Relaxed structures: Pm-3m KMgF3(110) on Pm-3m LaAlO3(110)

1 cell of KMgF3(110) on 1 of LaAlO3(110), with [001] along [001]; the film is strained by −4.4% and −4.4% in the plane and +3.4% along its normal. The learned potential PET-MAD placed the film on the substrate, for up to three pairs of terminations. DFT then relaxed up to 6 Å on each side of the interface, with the rest of the substrate held and the rest of the film rigid, and the same atoms of each slab alone.

The interface (7 Al, 21 F, 7 K, 7 La, 7 Mg and 21 O atoms), relaxed in r2SCAN+rVV10:
70
Lattice="3.7748 0 0 0 5.3384 0 0 0 51.84" pbc="T T F"
O 1.888 4.324 6.711
O 0.001 2.528 7.611
La 0.001 5.275 7.675
Al 1.889 2.824 7.784
O 1.889 1.278 8.919
O 1.887 3.895 9.237
O 0 0.019 10.395
Al 1.888 0.003 10.394
La 3.773 2.647 10.421
O 1.888 1.38 11.688
O 1.89 4.064 11.803
La 0 0 13.071
O 0 2.669 13.071
Al 1.887 2.669 13.071
O 1.887 1.335 14.405
O 1.887 4.004 14.405
O 0 0 15.74
Al 1.887 0 15.74
La 0 2.669 15.74
O 1.887 1.335 17.075
O 1.887 4.004 17.075
La 0 0 18.409
O 0 2.669 18.409
Al 1.887 2.669 18.409
O 1.888 4.035 19.714
O 1.888 1.363 19.777
O 0 0.009 21.091
Al 1.887 0.001 21.076
La 3.774 2.659 21.091
O 1.888 3.962 22.34
O 1.887 1.278 22.501
O 0.001 2.639 23.705
La 3.774 5.297 23.718
Al 1.888 2.749 23.753
O 1.887 4.169 24.95
F 1.888 1.465 25.16
F 0 0.133 26.507
K 0 2.759 26.568
Mg 1.888 5.334 26.561
F 1.888 1.355 28.011
F 1.888 4.045 28.023
K 0.001 0.034 29.465
F 0 2.702 29.456
Mg 1.888 2.691 29.454
F 1.888 1.36 30.902
F 1.888 4.028 30.902
F 0.001 0.024 32.347
Mg 1.888 0.024 32.347
K 0.001 2.693 32.347
F 1.888 1.359 33.79
F 1.888 4.028 33.79
K 0.001 0.024 35.233
F 0.001 2.693 35.233
Mg 1.888 2.693 35.233
F 1.888 1.359 36.676
F 1.888 4.028 36.676
F 0.001 0.024 38.12
Mg 1.888 0.024 38.12
K 0.001 2.693 38.12
F 1.888 1.359 39.563
F 1.888 4.028 39.563
K 0.001 0.004 40.981
F 0.002 2.696 41.008
Mg 1.89 2.692 41.021
F 1.887 1.287 42.372
F 1.887 3.961 42.542
Mg 1.889 0.085 43.86
F 0.001 5.11 44.045
K 0.001 2.586 44.057
F 1.887 1.425 45.156

The strained slab of Pm-3m KMgF3(110) alone (21 F, 7 K and 7 Mg atoms), relaxed in r2SCAN+rVV10:
35
Lattice="3.7748 0 0 0 5.3384 0 0 0 33.6" pbc="T T F"
F 1.887 1.428 6.89
K 3.774 2.581 7.969
F 0 5.112 8.005
Mg 1.887 0.08 8.171
F 1.887 3.948 9.481
F 1.888 1.269 9.671
F 0.001 2.688 11.025
Mg 1.888 2.686 11.01
K 0.001 5.335 11.047
F 1.888 1.368 12.486
F 1.888 4.034 12.45
F 0.002 0.019 13.915
Mg 1.889 0.019 13.915
K 0.002 2.689 13.915
F 1.889 1.354 15.358
F 1.889 4.023 15.358
K 0.002 0.019 16.801
F 0.002 2.689 16.801
Mg 1.889 2.689 16.801
F 1.889 1.354 18.244
F 1.889 4.023 18.244
F 0.002 0.019 19.688
Mg 1.889 0.019 19.688
K 0.002 2.689 19.688
F 1.889 1.354 21.131
F 1.889 4.023 21.131
K 0.002 5.338 22.549
F 0.002 2.691 22.576
Mg 1.89 2.687 22.588
F 1.887 1.282 23.94
F 1.888 3.956 24.11
Mg 1.89 0.08 25.427
K 0.002 2.581 25.625
F 0.002 5.105 25.612
F 1.888 1.42 26.723
